Relaxed crystal structures

K2CuPd3O6 (R-3m), relaxed in r2SCAN:
{"group": "R-3m", "cell": {"a": 5.979, "c": 18.587}, "sites": [["K", "6c", 0, 0, 0.1685], ["Cu", "3a", 0, 0, 0], ["Pd", "9e", 0.5, 0, 0], ["O", "18h", 0.1676, 0.8324, 0.7221]]}

K2Cu3ScO6 (R-3m), relaxed in r2SCAN:
{"group": "R-3m", "cell": {"a": 5.986, "c": 18.661}, "sites": [["K", "6c", 0, 0, 0.1723], ["Sc", "3a", 0, 0, 0], ["Cu", "9e", 0.5, 0, 0], ["O", "18h", 0.1541, 0.8459, 0.7182]]}

K2Cu3RhO6 (R-3m), relaxed in r2SCAN:
{"group": "R-3m", "cell": {"a": 5.955, "c": 18.239}, "sites": [["K", "6c", 0, 0, 0.1676], ["Rh", "3a", 0, 0, 0], ["Cu", "9e", 0.5, 0, 0], ["O", "18h", 0.1587, 0.8413, 0.718]]}

K2Cu3CoO6 (R-3m), relaxed in r2SCAN:
{"group": "R-3m", "cell": {"a": 5.735, "c": 18.36}, "sites": [["K", "6c", 0, 0, 0.1676], ["Co", "3a", 0, 0, 0], ["Cu", "9e", 0.5, 0, 0], ["O", "18h", 0.1654, 0.8346, 0.7186]]}

KCu3PtO6 (R-3m), relaxed in r2SCAN:
{"group": "R-3m", "cell": {"a": 5.983, "c": 18.581}, "sites": [["K", "3b", 0, 0, 0.5], ["Pt", "3a", 0, 0, 0], ["Cu", "9e", 0.5, 0, 0], ["O", "18h", 0.1559, 0.8441, 0.6199]]}

KCu3PdO6 (R-3m), relaxed in r2SCAN:
{"group": "R-3m", "cell": {"a": 5.925, "c": 18.732}, "sites": [["K", "3b", 0, 0, 0.5], ["Pd", "3a", 0, 0, 0], ["Cu", "9e", 0.5, 0, 0], ["O", "18h", 0.1566, 0.8434, 0.6192]]}

KCu3NiO6 (R-3m), relaxed in r2SCAN:
{"group": "R-3m", "cell": {"a": 5.648, "c": 18.956}, "sites": [["K", "3b", 0, 0, 0.5], ["Ni", "3a", 0, 0, 0], ["Cu", "9e", 0.5, 0, 0], ["O", "18h", 0.1675, 0.8325, 0.6169]]}

RbCu3PdO6 (P-3m1), relaxed in r2SCAN:
{"group": "P-3m1", "cell": {"a": 5.901, "c": 6.599}, "sites": [["Rb", "1b", 0, 0, 0.5], ["Pd", "1a", 0, 0, 0], ["Cu", "3e", 0.5, 0, 0], ["O", "6i", 0.176, 0.824, 0.1373]]}
